Relaxed surfaces of LiSn4Se5 (I4/m)

Miller indices refer to the conventional cell with roughly a = 9.4 Å, c = 5.9 Å. A slab's termination, or an adsorbate's site, needn't be the most stable one. Unless it was free, the lattice is the bulk crystal's, which may come from another functional.

A (100) slab (2 Li, 10 Se and 8 Sn atoms), relaxed in RPBE:
20
Lattice="5.9594 0 0 0 9.5044 0 0 0 22.8893" pbc="T T F"
Se 0 0.964 7.146
Sn 2.98 0.779 7.3
Se 2.98 7.653 8.017
Sn 0 7.777 8.188
Se 0 4.788 9.081
Li 2.98 4.711 9.409
Sn 0 2.097 9.708
Se 2.98 1.952 9.856
Se 0 8.534 10.926
Sn 2.98 8.6 11.118
Sn 0 5.657 11.771
Se 2.98 5.723 11.963
Se 0 2.8 13.033
Sn 2.98 2.655 13.182
Li 0 0.041 13.481
Se 2.98 9.469 13.808
Sn 2.98 6.479 14.702
Se 0 6.603 14.872
Sn 0 3.973 15.589
Se 2.98 3.788 15.743

A (100) slab with H added as an adsorbate (1 H, 4 Li, 20 Se and 16 Sn atoms), relaxed in RPBE with the first 20 atoms held:
41
Lattice="5.9594 9.5044 0 -5.9594 9.5044 0 0 0 22.8893" pbc="T T F"
Se 0 0.964 5.896
Se 0 10.468 5.896
Sn -2.98 10.284 6.05
Sn 2.98 10.284 6.05
Se -2.98 7.653 6.767
Se 2.98 7.653 6.767
Sn 0 7.777 6.938
Sn 0 17.282 6.938
Se 0 4.788 7.831
Se 0 14.292 7.831
Li -2.98 14.215 8.159
Li 2.98 14.215 8.159
Sn 0 2.097 8.458
Sn 0 11.601 8.458
Se -2.98 11.456 8.606
Se 2.98 11.456 8.606
Se 0 8.534 9.676
Se 0 18.038 9.676
Sn -2.98 8.6 9.868
Sn 2.98 8.6 9.868
Sn 0 5.655 10.412
Sn -0.005 15.14 10.511
Se -2.985 5.726 10.758
Se 2.978 5.712 10.769
Se 0.026 12.365 11.828
Se 0.024 2.72 11.895
Sn 2.968 12.195 11.948
Sn -2.955 12.123 11.962
Li -0.038 9.704 12.137
Li 5.524 9.587 12.155
Se -2.716 9.443 12.563
Se 2.887 9.474 12.568
Sn 3.116 6.428 13.517
Sn -3.106 6.481 13.503
Se 0.017 16.086 13.733
Se 0.027 6.406 13.816
Sn 0.004 13.417 14.44
Sn -0.017 3.63 14.497
Se -2.945 13.256 14.502
Se 3.009 13.277 14.502
H 0.032 6.81 15.247
